Relaxed point defects in Mg3BN3 (P63/mmc)

Each is one defect in a periodic cell, named by the atoms that it adds and removes. Nearby atoms may have rearranged, and its site needn't be the most stable one. Unless it was free, the lattice is the bulk crystal's, which may come from another functional.

One interstitial Co atom (B18CoMg54N54, charge -1), relaxed in r2SCAN:
127
Lattice="10.6048 0 0 5.3024 9.184 0 0 0 16.0057" pbc="T T T"
B 3.265 0.154 0.147
B 8.804 3.082 0.071
B 3.555 6.112 0.127
Co 1.609 1.115 0.81
N 1.949 3.009 1.192
N 5.441 9.056 1.195
N 5.403 3.048 1.271
N 7.136 6.046 1.268
N 10.676 6.051 1.322
N 12.475 9.166 1.32
N 8.82 3.077 1.412
N 3.617 6.081 1.466
N 8.918 9.142 1.503
Mg 12.426 4.981 1.919
Mg 10.697 8.118 1.922
Mg 14.275 8.186 1.92
Mg 7.076 2.015 1.982
Mg 3.697 2.086 1.984
Mg 10.517 2.096 2.012
Mg 5.43 5.035 1.979
Mg 8.866 5.119 1.982
Mg 7.118 8.006 1.982
Mg 3.586 6.097 3.807
Mg 8.894 9.155 3.775
N 3.603 2.016 4.022
N 7.11 2.011 4.023
N 10.616 2.04 4.02
Mg 8.841 3.063 3.994
N 5.356 5.078 4.02
N 8.891 5.092 4.023
N 12.433 5.052 3.972
Mg 10.676 6.094 3.985
N 7.131 8.125 4.021
N 10.676 8.132 3.979
N 14.219 8.144 3.974
Mg 12.44 9.148 3.989
Mg 1.822 3.007 4.071
Mg 5.38 9.169 4.068
Mg 5.354 3.044 4.151
Mg 7.116 6.094 4.154
Mg 3.577 1.94 6.045
Mg 12.461 5.105 6.013
Mg 14.185 8.092 6.015
Mg 7.182 8.185 6.045
Mg 10.623 8.158 6.011
Mg 7.14 1.997 6.059
Mg 10.609 2.042 6.052
Mg 5.282 5.117 6.054
Mg 8.917 5.071 6.059
N 1.814 3.03 6.594
N 5.344 3.034 6.606
N 7.116 6.104 6.604
N 10.674 6.101 6.641
N 12.429 9.141 6.64
N 5.356 9.163 6.594
N 8.872 3.046 6.728
N 3.57 6.106 6.773
N 8.906 9.149 6.787
B 0.006 0.001 7.935
B 1.769 3.056 7.935
B 5.297 3.056 7.947
B 7.072 6.131 7.945
B 10.622 6.13 7.98
B 12.376 9.168 7.979
B 8.828 3.067 8.072
B 14.133 6.128 8.114
B 8.846 9.18 8.126
N 7.021 0.019 9.316
N 10.562 0.027 9.271
N 5.251 3.079 9.284
N 12.325 3.081 9.27
N 7.027 6.155 9.282
N 10.562 6.152 9.317
N 8.787 3.089 9.409
N 3.485 0.027 9.462
N 14.095 6.147 9.452
Mg 8.808 0.986 9.982
Mg 1.665 1.076 10.016
Mg 5.293 1.068 10.001
Mg 3.477 4.032 9.996
Mg 6.968 4.138 9.979
Mg 10.616 4.117 9.981
Mg 8.788 7.122 10.001
Mg 5.314 7.213 9.997
Mg 12.288 7.189 9.993
Mg 3.472 0.032 11.935
Mg 8.782 3.088 11.877
Mg 14.102 6.141 11.87
N 1.713 1.045 12.037
N 5.252 1.038 12.031
N 8.768 1.053 12.001
N 3.49 4.107 12.017
N 7.014 4.107 12.006
N 10.538 4.115 11.999
N 5.255 7.161 12.017
N 8.792 7.168 12.031
N 12.329 7.162 12.026
Mg 7.017 0.022 12.089
Mg 5.248 3.078 12.131
Mg 10.555 6.15 12.085
Mg 7.025 6.154 12.134
Mg 10.55 0.032 12.213
Mg 12.314 3.085 12.213
Mg 8.757 1.098 14.041
Mg 7.055 4.085 14.038
Mg 10.494 4.106 14.04
Mg 1.758 1.021 14.127
Mg 5.194 0.99 14.083
Mg 3.474 4.174 14.063
Mg 5.188 7.145 14.063
Mg 12.37 7.14 14.066
Mg 8.809 7.246 14.083
N 12.297 3.192 14.493
N 15.754 9.179 14.497
N 7.015 0.024 14.649
N 5.252 3.093 14.604
N 7.015 6.145 14.601
N 8.764 3.1 14.743
N 10.555 6.151 14.651
N 3.528 0.002 14.797
N 14.088 6.149 14.8
B 0.151 0.171 15.821
B 1.69 2.848 15.819
B 5.32 3.069 15.94
B 7.073 6.103 15.937
B 7.094 0.007 15.985
B 10.613 6.099 15.986

One interstitial Co atom (B18CoMg54N54, charge -3), relaxed in r2SCAN:
127
Lattice="10.6048 0 0 5.3024 9.184 0 0 0 16.0057" pbc="T T T"
B 7.069 0.006 0.011
B 3.54 6.118 0.014
B 10.601 6.12 0.017
Co 1.771 1.022 0.73
N 5.367 3.095 1.306
N 8.779 3.097 1.302
N 7.075 6.05 1.3
N 7.074 0.012 1.35
N 12.375 3.109 1.368
N 3.55 6.115 1.354
N 10.599 6.116 1.357
N 8.884 9.157 1.362
N 15.869 9.157 1.372
Mg 3.623 2.087 1.881
Mg 10.524 2.09 1.881
Mg 12.377 5.068 1.885
Mg 7.077 8.065 1.88
Mg 10.582 8.181 1.885
Mg 14.17 8.179 1.883
Mg 7.075 2.055 1.954
Mg 5.322 5.095 1.954
Mg 8.827 5.094 1.954
Mg 0.022 0.009 3.737
Mg 3.521 0.009 3.748
Mg 1.771 3.038 3.747
Mg 10.623 6.13 3.901
Mg 14.128 6.13 3.901
Mg 12.376 9.167 3.908
N 7.074 2.037 3.994
N 3.561 2.052 3.955
N 10.588 2.053 3.955
Mg 5.308 3.062 4.014
Mg 8.838 3.062 4.023
N 5.303 5.105 3.994
N 8.846 5.105 3.995
N 12.377 5.1 3.954
Mg 7.073 6.12 4.025
N 7.076 8.139 3.956
N 10.608 8.165 3.955
N 14.146 8.164 3.954
Mg 3.496 2.016 5.973
Mg 7.073 2.01 6.03
Mg 10.654 2.013 5.973
Mg 5.279 5.116 6.03
Mg 8.869 5.117 6.03
Mg 12.377 5.07 5.983
Mg 7.073 8.215 5.973
Mg 10.583 8.177 5.984
Mg 14.172 8.177 5.983
N 5.296 3.054 6.634
N 8.851 3.053 6.632
N 7.073 6.132 6.631
N 0.012 0.002 6.67
N 3.531 0.003 6.666
N 1.772 3.049 6.669
N 10.616 6.125 6.68
N 14.136 6.125 6.679
N 12.376 9.174 6.676
B 0.014 0.007 8.008
B 3.522 0.009 8.004
B 1.769 3.044 8.006
B 5.29 3.054 7.977
B 8.851 3.053 7.975
B 7.07 6.138 7.974
B 10.611 6.126 8.021
B 14.135 6.126 8.019
B 12.373 9.178 8.017
N 0.009 0.008 9.345
N 3.52 0.01 9.34
N 1.766 3.049 9.343
N 5.293 3.059 9.317
N 8.844 3.058 9.315
N 7.068 6.135 9.313
N 7.067 0.001 9.357
N 10.603 6.125 9.362
N 14.137 6.125 9.36
Mg 5.265 1.013 10.014
Mg 8.867 1.013 10.014
Mg 3.509 4.056 10.013
Mg 7.069 4.084 9.981
Mg 10.626 4.055 10.012
Mg 12.37 7.146 9.995
Mg 5.311 7.177 10.014
Mg 8.822 7.18 10.013
Mg 1.765 1.021 10.077
Mg 7.066 0.009 12.048
N 5.306 1.026 12.036
N 8.826 1.024 12.036
N 3.539 4.085 12.035
N 7.068 4.082 12.011
N 10.595 4.086 12.035
Mg 3.54 6.118 12.041
Mg 10.595 6.119 12.037
N 5.298 7.135 12.037
N 8.834 7.135 12.035
N 12.369 7.142 12.028
N 1.763 1.02 12.095
Mg 5.296 3.06 12.08
Mg 8.842 3.058 12.086
Mg 7.067 6.131 12.091
Mg 0.01 0.008 12.261
Mg 3.52 0.009 12.267
Mg 1.766 3.047 12.267
Mg 7.067 4.082 14.042
Mg 5.304 0.995 14.098
Mg 8.831 0.993 14.1
Mg 3.511 4.099 14.098
Mg 10.626 4.1 14.097
Mg 12.367 7.141 14.071
Mg 5.271 7.155 14.099
Mg 8.863 7.154 14.098
Mg 1.764 1.02 14.243
N 5.324 3.077 14.637
N 8.813 3.076 14.634
N 12.372 3.216 14.612
N 7.068 6.099 14.632
N 8.969 9.109 14.608
N 15.768 9.106 14.62
N 10.604 6.124 14.688
N 14.132 6.124 14.685
N 12.368 9.18 14.681
B 3.235 0.171 15.946
B 1.768 2.716 15.948
B 0.303 0.173 15.952
B 5.334 3.079 15.974
B 8.807 3.081 15.971
B 7.071 6.087 15.968

One interstitial Co atom (B18CoMg54N54, charge -2, atomic moments summing to 0.9 μB), loosely relaxed in r2SCAN:
127
Lattice="10.6048 0 0 5.3024 9.184 0 0 0 16.0057" pbc="T T T"
B 3.232 0.149 0.017
B 8.804 3.082 0.083
B 3.549 6.114 0.125
Co 1.726 1.063 0.78
N 7.106 -0.001 1.317
N 1.845 3.072 1.278
N 5.381 3.078 1.264
N 7.099 6.054 1.261
N 10.628 6.096 1.322
N 5.329 9.129 1.287
N 8.799 3.089 1.424
N 8.871 9.174 1.426
N 3.581 6.101 1.464
Mg 12.379 5.033 1.913
Mg 7.07 8.028 1.937
Mg 10.623 8.16 1.898
Mg 14.206 8.204 1.911
Mg 7.045 2.023 1.972
Mg 3.668 2.115 1.952
Mg 10.533 2.076 1.956
Mg 5.392 5.057 1.976
Mg 8.841 5.14 1.973
Mg 3.543 -0.001 3.743
Mg 3.556 6.116 3.813
Mg 1.794 3.033 3.935
Mg 8.835 3.068 3.932
Mg 5.343 9.177 3.924
N 3.579 2.043 3.996
N 7.091 2.025 4.013
N 10.599 2.048 3.989
N 5.328 5.092 4.017
N 8.865 5.103 4.013
N 12.402 5.085 3.973
Mg 10.644 6.118 3.979
N 7.097 8.132 3.99
N 10.625 8.155 3.966
N 14.171 8.156 3.974
Mg 12.396 9.157 3.985
Mg 5.333 3.054 4.138
Mg 7.092 6.108 4.136
Mg 3.526 1.972 6.015
Mg 7.132 2.016 6.049
Mg 10.606 2.042 6.015
Mg 8.894 5.068 6.05
Mg 12.429 5.102 6.007
Mg 14.173 8.12 6.007
Mg 7.127 8.214 6.011
Mg 10.583 8.179 5.999
Mg 5.262 5.13 6.051
N 1.786 3.045 6.622
N 5.319 3.046 6.597
N 7.094 6.122 6.595
N 10.64 6.118 6.643
N 5.326 9.179 6.624
N 12.395 9.16 6.64
N 8.862 3.05 6.74
N 8.86 9.173 6.742
N 3.547 6.118 6.77
B 5.293 3.053 7.94
B 7.073 6.137 7.938
B 0.01 0.007 7.964
B 1.767 3.049 7.963
B 10.616 6.129 7.984
B 12.373 9.172 7.98
B 3.532 0.003 8.082
B 8.84 3.06 8.083
B 14.134 6.126 8.112
N 7.049 0.008 9.319
N 10.595 0.017 9.3
N 5.272 3.065 9.278
N 12.352 3.057 9.299
N 7.05 6.146 9.276
N 10.586 6.135 9.322
N 3.51 0.014 9.418
N 8.815 3.072 9.421
N 14.119 6.133 9.451
Mg 5.294 1.042 10.011
Mg 8.841 0.971 10.006
Mg 3.497 4.017 10.009
Mg 6.994 4.124 9.982
Mg 10.646 4.097 10.002
Mg 8.81 7.137 10.01
Mg 5.337 7.203 10.01
Mg 12.312 7.177 9.998
Mg 1.716 1.047 10.06
Mg 8.812 3.072 11.902
Mg 14.128 6.126 11.89
N 5.291 1.031 12.033
N 8.807 1.038 12.024
N 3.515 4.093 12.029
N 7.042 4.094 12.008
N 10.568 4.094 12.02
N 5.277 7.147 12.029
N 8.82 7.14 12.032
N 12.356 7.149 12.03
Mg 3.507 0.013 12.094
Mg 7.053 0.013 12.105
N 1.749 1.028 12.078
Mg 5.272 3.068 12.143
Mg 7.046 6.142 12.146
Mg 10.584 6.127 12.095
Mg 10.592 0.02 12.26
Mg 12.343 3.06 12.261
Mg 7.089 4.066 14.038
Mg 5.26 0.978 14.088
Mg 8.814 1.062 14.077
Mg 10.547 4.081 14.069
Mg 3.485 4.157 14.083
Mg 5.209 7.143 14.084
Mg 12.395 7.123 14.07
Mg 8.851 7.194 14.085
Mg 1.792 0.999 14.202
N 12.336 3.207 14.547
N 7.06 0.005 14.644
N 5.292 3.083 14.596
N 7.045 6.116 14.593
N 10.591 6.122 14.65
N 15.767 9.135 14.559
N 8.945 9.118 14.693
N 8.792 3.086 14.755
N 14.115 6.133 14.797
B 0.246 0.19 15.881
B 1.698 2.772 15.873
B 5.328 3.077 15.933
B 7.071 6.094 15.929
B 7.084 0.005 15.981
B 10.608 6.107 15.986

One interstitial Co atom (B18CoMg54N54, atomic moments summing to 1.1 μB), loosely relaxed in r2SCAN:
127
Lattice="10.6048 0 0 5.3024 9.184 0 0 0 16.0057" pbc="T T T"
B 3.487 0.028 0.094
B 8.8 3.081 0.053
B 3.555 6.114 0.13
Co 1.579 1.181 0.878
N 1.945 3.037 1.173
N 5.429 9.063 1.203
N 5.392 3.05 1.275
N 7.123 6.047 1.274
N 10.65 6.064 1.324
N 12.443 9.173 1.324
N 8.8 3.078 1.394
N 3.605 6.085 1.471
N 8.867 9.144 1.456
Mg 12.398 5.019 1.94
Mg 14.233 8.188 1.94
Mg 7.067 2.025 1.998
Mg 3.712 2.131 2.027
Mg 5.42 5.034 1.993
Mg 8.851 5.111 1.997
Mg 7.07 7.97 2.027
Mg 10.702 8.104 1.951
Mg 10.437 2.089 2.066
Mg 3.575 6.1 3.83
Mg 8.874 9.158 3.846
N 3.59 2.018 4.034
N 7.096 2.014 4.039
N 10.599 2.043 4.047
N 5.341 5.082 4.033
N 8.878 5.095 4.04
N 12.417 5.061 3.984
Mg 10.654 6.097 4.022
N 7.117 8.126 4.038
N 10.651 8.141 3.989
N 14.201 8.147 3.986
Mg 12.423 9.155 4.021
Mg 1.804 3.019 4.12
Mg 8.82 3.072 4.061
Mg 5.36 9.169 4.124
Mg 5.349 3.052 4.188
Mg 7.104 6.086 4.188
Mg 12.453 5.122 6.027
Mg 14.165 8.088 6.029
Mg 10.613 8.161 6.03
Mg 3.567 1.946 6.064
Mg 7.125 1.996 6.076
Mg 10.597 2.044 6.075
Mg 5.266 5.123 6.069
Mg 8.905 5.079 6.077
Mg 7.17 8.182 6.067
N 1.804 3.039 6.583
N 5.329 3.038 6.603
N 7.103 6.108 6.604
N 10.663 6.109 6.638
N 12.414 9.142 6.638
N 5.341 9.162 6.589
N 8.859 3.049 6.721
N 3.559 6.11 6.778
N 8.893 9.153 6.789
B 1.77 3.06 7.925
B 5.295 3.056 7.945
B 7.069 6.129 7.946
B 5.306 9.182 7.931
B 10.622 6.131 7.979
B 12.375 9.166 7.978
B 8.826 3.066 8.065
B 14.132 6.129 8.119
B 8.845 9.18 8.13
N 7.033 0.015 9.315
N 10.574 0.023 9.267
N 5.261 3.076 9.282
N 12.336 3.078 9.26
N 7.035 6.15 9.283
N 10.571 6.147 9.316
N 8.797 3.082 9.402
N 3.495 0.023 9.466
N 14.104 6.146 9.456
Mg 8.819 0.985 9.97
Mg 1.673 1.077 10.004
Mg 5.309 1.067 9.985
Mg 3.487 4.034 9.98
Mg 6.983 4.131 9.964
Mg 10.623 4.111 9.966
Mg 8.796 7.113 9.986
Mg 5.321 7.207 9.985
Mg 12.297 7.186 9.982
Mg 14.11 6.142 11.848
Mg 3.493 0.025 11.897
Mg 8.797 3.083 11.866
N 1.729 1.042 12.027
N 5.268 1.04 12.012
N 8.785 1.045 11.991
N 3.505 4.108 12
N 7.029 4.102 11.992
N 10.552 4.112 11.984
Mg 10.569 6.148 12.047
N 5.265 7.157 12.007
N 8.8 7.163 12.013
N 12.34 7.158 12.016
Mg 7.031 0.014 12.055
Mg 5.261 3.081 12.086
Mg 7.031 6.146 12.094
Mg 10.563 0.023 12.174
Mg 12.332 3.09 12.177
Mg 5.238 1.009 14.046
Mg 8.768 1.09 14.025
Mg 7.066 4.082 14.021
Mg 10.501 4.111 14.016
Mg 3.509 4.186 14.035
Mg 5.202 7.125 14.044
Mg 8.816 7.205 14.047
Mg 1.761 1.028 14.085
Mg 12.378 7.136 14.055
N 12.324 3.187 14.47
N 15.79 9.175 14.502
N 7.025 0.023 14.65
N 5.265 3.089 14.606
N 7.028 6.142 14.606
N 8.783 3.093 14.725
N 10.561 6.149 14.651
N 14.102 6.148 14.801
N 8.848 9.181 14.755
B 0.126 0.102 15.832
B 1.746 2.93 15.799
B 5.323 3.069 15.942
B 7.074 6.099 15.942
B 7.084 0.009 15.986
B 10.604 6.104 15.987

One interstitial Co atom (B18CoMg54N54, charge +2, atomic moments summing to 2.7 μB), relaxed in r2SCAN:
127
Lattice="10.6048 0 0 5.3024 9.184 0 0 0 16.0057" pbc="T T T"
B 12.383 3.117 0.139
B 12.374 9.182 0.129
B 7.071 6.134 0.163
N 3.558 6.149 1.245
N 10.575 6.148 1.243
N 8.845 9.169 1.227
N 15.895 9.168 1.225
N 8.864 3.047 1.306
N 5.287 3.05 1.3
N 7.068 0.001 1.472
N 12.383 3.149 1.485
N 7.068 6.149 1.51
Mg 3.588 1.964 1.878
Mg 10.574 1.97 1.865
Mg 7.072 2.107 1.941
Mg 5.235 5.072 1.941
Mg 8.904 5.071 1.943
Mg 12.368 5.336 1.896
Mg 10.55 8.126 1.937
Mg 14.193 8.128 1.936
Mg 7.069 8.262 1.897
Mg 12.42 3.346 3.622
Mg 7.073 6.113 3.783
Mg 12.367 9.182 3.763
Co 1.711 1.059 3.959
N 3.427 1.956 3.982
N 7.069 2.023 3.986
N 10.718 1.972 3.98
N 5.303 5.097 3.99
N 8.838 5.098 3.991
N 12.371 5.216 3.982
N 10.7 8.099 4.002
N 14.037 8.1 4.003
N 7.087 8.295 4.006
Mg 5.309 3.053 4.098
Mg 8.818 3.062 4.1
Mg 3.548 6.108 4.104
Mg 10.589 6.108 4.103
Mg 9.063 9.049 4.261
Mg 15.689 8.999 4.297
Mg 7.069 1.939 6.028
Mg 12.367 5.035 6.042
Mg 5.358 5.122 6.036
Mg 8.781 5.121 6.036
Mg 3.45 2.073 6.084
Mg 10.696 2.065 6.097
Mg 7.081 8.097 6.102
Mg 10.762 8.114 6.08
Mg 13.962 8.108 6.083
N 5.283 3.032 6.515
N 8.863 3.025 6.508
N 8.893 9.145 6.512
N 15.844 9.13 6.51
N 3.526 6.075 6.586
N 10.605 6.08 6.588
N 1.768 3.063 6.798
N 7.071 6.121 6.751
N 12.365 9.178 6.82
B 5.296 3.041 7.865
B 8.851 3.038 7.859
B 3.534 6.088 7.932
B 10.605 6.091 7.934
B 15.864 9.146 7.86
B 8.881 9.158 7.863
B 1.771 3.064 8.144
B 7.073 6.113 8.099
B 12.371 9.181 8.163
N 5.308 3.05 9.2
N 8.841 3.051 9.193
N 5.302 9.173 9.191
N 8.846 9.175 9.194
N 3.539 6.11 9.265
N 10.608 6.11 9.267
N 7.075 6.11 9.433
N 1.772 3.053 9.474
N 12.377 9.179 9.493
Mg 7.074 3.992 9.946
Mg 1.771 0.926 9.952
Mg 5.236 1.053 9.963
Mg 8.91 1.053 9.959
Mg 3.611 4.103 9.966
Mg 10.536 4.103 9.965
Mg 12.375 7.056 9.975
Mg 5.244 7.173 9.955
Mg 8.901 7.175 9.957
Mg 1.771 3.055 11.797
Mg 7.074 6.112 11.798
Mg 12.374 9.178 11.802
N 1.768 1.012 11.981
N 5.299 1.016 11.993
N 8.842 1.014 11.988
N 3.544 4.066 11.995
N 7.074 4.073 11.992
N 10.599 4.066 11.995
N 5.309 7.132 11.982
N 8.835 7.132 11.983
N 12.375 7.135 11.996
Mg 5.311 3.053 12.099
Mg 8.837 3.051 12.097
Mg 3.539 6.112 12.092
Mg 10.609 6.113 12.091
Mg 5.307 9.174 12.13
Mg 8.838 9.174 12.121
Mg 5.374 0.984 14.023
Mg 8.773 0.985 14.021
Mg 1.77 1.092 14.013
Mg 3.486 4.044 14.024
Mg 10.663 4.042 14.024
Mg 7.074 4.142 14.038
Mg 5.374 7.089 14.012
Mg 8.772 7.091 14.012
Mg 12.375 7.204 14.017
N 5.308 3.056 14.621
N 8.841 3.055 14.627
N 3.546 6.117 14.572
N 10.601 6.116 14.571
N 5.306 9.175 14.552
N 8.841 9.176 14.554
N 1.774 3.061 14.814
N 7.075 6.114 14.833
N 12.378 9.177 14.799
B 3.555 6.134 15.907
B 10.585 6.133 15.905
B 5.294 9.166 15.886
B 8.846 9.168 15.888
B 5.298 3.054 15.958
B 8.851 3.052 15.963

One interstitial Cu atom (B18CuMg54N54, charge +1), relaxed in r2SCAN:
127
Lattice="10.6048 0 0 5.3024 9.184 0 0 0 16.0057" pbc="T T T"
B 7.067 0.007 0.028
B 8.838 3.062 0.023
B 7.063 6.135 0.027
B 14.139 6.13 0.022
N 5.279 3.057 1.34
N 12.362 3.095 1.326
N 10.592 6.127 1.33
N 8.849 9.176 1.309
N 15.887 9.181 1.265
N 7.065 0.007 1.372
N 8.841 3.059 1.368
N 7.06 6.141 1.372
N 14.137 6.132 1.365
Mg 3.509 2.031 1.927
Mg 10.62 2.017 1.925
Mg 7.053 2.059 1.941
Mg 5.298 5.094 1.942
Mg 8.836 5.111 1.943
Mg 12.355 5.138 1.934
Mg 7.053 8.205 1.926
Mg 10.604 8.152 1.935
Mg 14.148 8.176 1.939
Mg 7.064 0.019 3.914
Cu 1.754 1.021 3.871
Mg 3.542 6.123 3.923
N 3.489 2.026 4.002
N 10.632 2.031 4.003
N 7.061 2.05 3.987
Mg 5.289 3.062 4.001
Mg 8.828 3.065 3.958
N 5.297 5.102 3.988
N 8.827 5.105 3.989
N 12.366 5.211 4
Mg 7.06 6.126 3.954
Mg 10.583 6.119 3.981
N 10.686 8.119 4.001
N 14.051 8.121 4
N 7.066 8.206 4.005
Mg 12.362 3.289 4.072
Mg 9.02 9.078 4.114
Mg 15.711 9.079 4.199
Mg 7.068 2.029 6.031
Mg 5.285 5.119 6.032
Mg 8.822 5.104 6.033
Mg 3.519 2.05 6.066
Mg 10.593 2.075 6.067
Mg 12.374 5.183 6.062
Mg 7.076 8.148 6.068
Mg 10.678 8.133 6.064
Mg 14.027 8.109 6.063
N 15.857 9.166 6.547
N 5.286 3.06 6.62
N 12.362 3.105 6.617
N 8.864 9.168 6.597
N 7.058 0.01 6.712
N 8.83 3.062 6.651
N 7.057 6.128 6.655
N 10.591 6.121 6.669
N 14.134 6.121 6.704
B 8.854 9.176 7.944
B 15.876 9.175 7.894
B 5.294 3.063 7.965
B 8.831 3.065 7.995
B 12.365 3.091 7.964
B 3.534 6.122 8.046
B 7.062 6.127 7.999
B 10.592 6.122 8.011
B 7.063 0.012 8.054
N 10.603 0.006 9.229
N 3.531 0.005 9.28
N 5.3 3.065 9.303
N 8.835 3.066 9.333
N 12.369 3.066 9.3
N 7.066 6.128 9.337
N 10.6 6.126 9.347
N 7.067 0.007 9.39
N 14.139 6.128 9.382
Mg 1.753 1.013 9.948
Mg 5.276 1.035 9.963
Mg 8.868 1.019 9.959
Mg 3.534 4.065 9.962
Mg 7.057 4.079 9.959
Mg 10.606 4.083 9.963
Mg 12.357 7.139 9.972
Mg 5.307 7.18 9.959
Mg 8.834 7.159 9.961
Mg 7.066 0.005 11.939
Mg 14.138 6.126 11.946
Mg 3.532 0.004 12.037
N 1.763 1.022 11.986
N 5.296 1.026 11.997
N 8.835 1.025 11.993
Mg 5.3 3.066 12.021
Mg 8.833 3.065 11.978
Mg 12.369 3.065 12.015
N 3.532 4.082 11.996
N 7.066 4.084 12
N 10.599 4.082 11.996
Mg 7.066 6.126 11.969
Mg 10.6 6.127 11.999
N 5.301 7.149 11.992
N 8.829 7.147 11.995
N 12.368 7.145 11.999
Mg 10.601 0.005 12.093
Mg 1.776 1.038 14.028
Mg 5.319 1.019 14.032
Mg 8.803 1.035 14.029
Mg 3.531 4.103 14.032
Mg 7.074 4.093 14.042
Mg 10.591 4.085 14.032
Mg 5.295 7.115 14.028
Mg 8.826 7.134 14.031
Mg 12.378 7.155 14.029
N 3.534 0.005 14.633
N 10.601 0.004 14.59
N 12.369 3.071 14.65
N 7.068 0.005 14.697
N 5.301 3.068 14.663
N 8.832 3.068 14.691
N 7.066 6.125 14.695
N 10.602 6.128 14.655
N 14.137 6.129 14.691
B 10.591 -0.001 15.929
B 5.289 3.062 16.001
B 12.365 3.086 15.988
B 10.595 6.127 15.992
B 8.845 9.18 15.972

One interstitial Cu atom (B18CuMg54N54, charge -1), loosely relaxed in r2SCAN:
127
Lattice="10.6048 0 0 5.3024 9.184 0 0 0 16.0057" pbc="T T T"
B 7.069 0.01 0.025
B 3.543 6.116 0.029
B 10.597 6.117 0.028
Cu 1.771 1.026 0.71
N 5.347 3.086 1.312
N 8.795 3.088 1.31
N 12.376 3.08 1.305
N 7.072 6.072 1.308
N 8.857 9.177 1.308
N 15.89 9.176 1.313
N 7.07 0.017 1.368
N 3.55 6.113 1.371
N 10.592 6.113 1.37
Mg 12.375 5.08 1.925
Mg 10.589 8.175 1.926
Mg 14.158 8.174 1.924
Mg 3.648 2.103 1.972
Mg 7.073 2.069 1.972
Mg 10.497 2.104 1.969
Mg 5.329 5.09 1.971
Mg 8.815 5.089 1.972
Mg 7.072 8.039 1.967
Mg 0.002 0 3.934
Mg 3.535 0.001 3.948
Mg 1.768 3.06 3.943
Mg 10.609 6.125 3.922
Mg 14.137 6.124 3.926
Mg 12.374 9.178 3.919
N 3.548 2.048 3.995
N 7.073 2.041 4.014
N 10.597 2.048 3.992
N 5.307 5.102 4.013
N 8.839 5.102 4.014
N 12.373 5.104 3.976
N 7.073 8.152 3.993
N 10.607 8.165 3.978
N 14.141 8.163 3.978
Mg 5.314 3.067 4.096
Mg 8.83 3.066 4.103
Mg 7.072 6.111 4.094
Mg 3.517 2.029 6.029
Mg 10.628 2.027 6.026
Mg 12.376 5.106 6.012
Mg 7.07 8.189 6.028
Mg 10.61 8.16 6.015
Mg 14.139 8.161 6.014
Mg 7.071 2.004 6.053
Mg 5.271 5.122 6.052
Mg 8.871 5.122 6.053
N 1.768 3.061 6.64
N 5.297 3.057 6.633
N 8.845 3.056 6.632
N 7.07 6.13 6.631
N 5.302 9.183 6.643
N 8.839 9.182 6.642
N 10.617 6.127 6.682
N 14.13 6.128 6.684
N 12.374 9.171 6.68
B 0.007 0.004 7.985
B 3.529 0.003 7.984
B 1.768 3.053 7.982
B 5.295 3.057 7.977
B 8.847 3.056 7.976
B 7.07 6.133 7.974
B 10.613 6.126 8.023
B 14.134 6.127 8.026
B 12.373 9.176 8.021
N 0.01 0.007 9.321
N 3.525 0.007 9.32
N 1.768 3.05 9.318
N 5.297 3.059 9.315
N 8.845 3.058 9.314
N 7.07 6.132 9.312
N 7.07 0.002 9.36
N 3.537 6.123 9.365
N 10.604 6.122 9.362
Mg 1.767 1.02 10.024
Mg 5.271 1.016 9.986
Mg 8.868 1.016 9.987
Mg 3.515 4.056 9.985
Mg 7.071 4.083 9.961
Mg 10.625 4.055 9.987
Mg 12.372 7.144 9.974
Mg 5.315 7.172 9.986
Mg 8.824 7.172 9.986
Mg 7.067 -0.001 11.97
N 5.31 1.025 12.01
N 8.823 1.022 12.012
Mg 5.301 3.061 12.03
Mg 8.843 3.058 12.04
N 3.54 4.083 12.009
N 7.071 4.081 11.993
N 10.596 4.09 12.012
Mg 3.538 6.119 11.976
Mg 7.069 6.127 12.034
Mg 10.602 6.125 11.968
N 5.299 7.132 12.01
N 8.836 7.133 12.011
N 12.373 7.14 12.011
N 1.766 1.017 12.05
Mg 3.534 0.002 12.183
Mg 10.604 0.001 12.179
Mg 1.765 3.056 12.177
Mg 7.07 4.081 14.025
Mg 1.764 1.016 14.141
Mg 5.333 1.005 14.056
Mg 8.806 1 14.058
Mg 3.539 4.118 14.055
Mg 10.602 4.117 14.056
Mg 5.269 7.125 14.058
Mg 8.868 7.124 14.056
Mg 12.372 7.141 14.056
N 5.316 3.069 14.642
N 8.826 3.068 14.64
N 12.375 3.205 14.58
N 7.07 6.109 14.638
N 8.962 9.114 14.584
N 15.78 9.111 14.59
N 10.606 6.123 14.698
N 14.136 6.122 14.699
N 12.37 9.181 14.695
B 0.179 0.102 15.918
B 3.365 0.096 15.914
B 1.768 2.873 15.91
B 5.327 3.075 15.978
B 8.815 3.075 15.976
B 7.071 6.096 15.974
